Relaxed surfaces of MnLi2N2 (Ibam)

Miller indices refer to the conventional cell with roughly a = 4.8 Å, b = 9.3 Å, c = 4.8 Å. A slab's termination, or an adsorbate's site, needn't be the most stable one. Unless it was free, the lattice is the bulk crystal's, which may come from another functional.

A (010) slab (24 Li, 12 Mn and 24 N atoms), relaxed in r2SCAN:
60
Lattice="4.8937 0 0 0 9.7768 0 0 0 25.8467" pbc="T T F"
Li 1.233 2.439 7.068
Li 3.685 7.32 7.068
N 2.34 1.002 7.758
N 0.122 3.872 7.757
N 2.57 5.89 7.757
N 4.789 8.76 7.757
Li 3.68 2.436 8.179
Li 1.237 7.328 8.18
Mn 1.088 0.038 8.618
Mn 1.374 4.837 8.616
Mn 3.822 4.925 8.618
Mn 3.535 9.723 8.616
N 4.727 0.949 9.618
N 2.626 3.925 9.617
N 0.181 5.837 9.618
N 2.282 8.813 9.618
Li 1.227 2.438 10.174
Li 3.679 7.326 10.174
Li 3.675 2.435 10.508
Li 1.23 7.324 10.508
Li 1.135 0.03 11.237
Li 1.322 4.844 11.235
Li 3.769 4.919 11.238
Li 3.581 9.733 11.235
N 2.441 1.527 11.906
N 0.016 3.347 11.903
N 2.46 6.414 11.906
N 4.886 8.234 11.902
Mn 1.228 2.438 12.908
Mn 3.674 2.439 12.908
Mn 1.225 7.326 12.908
Mn 3.672 7.327 12.908
N 0.014 1.531 13.913
N 2.439 3.351 13.909
N 4.883 6.419 13.913
N 2.458 8.238 13.91
Li 1.318 0.032 14.581
Li 1.13 4.846 14.577
Li 3.577 4.921 14.581
Li 3.765 9.735 14.578
Li 3.669 2.441 15.307
Li 1.224 7.33 15.307
Li 1.22 2.439 15.641
Li 3.672 7.327 15.641
N 2.618 0.952 16.198
N 4.718 3.928 16.198
N 2.273 5.841 16.198
N 0.172 8.816 16.197
Mn 1.364 0.042 17.199
Mn 1.078 4.84 17.198
Mn 3.525 4.928 17.199
Mn 3.811 9.727 17.198
Li 3.662 2.437 17.636
Li 1.22 7.33 17.636
N 0.111 1.005 18.058
N 2.329 3.875 18.058
N 4.778 5.893 18.058
N 2.559 8.763 18.058
Li 1.214 2.445 18.747
Li 3.666 7.327 18.747
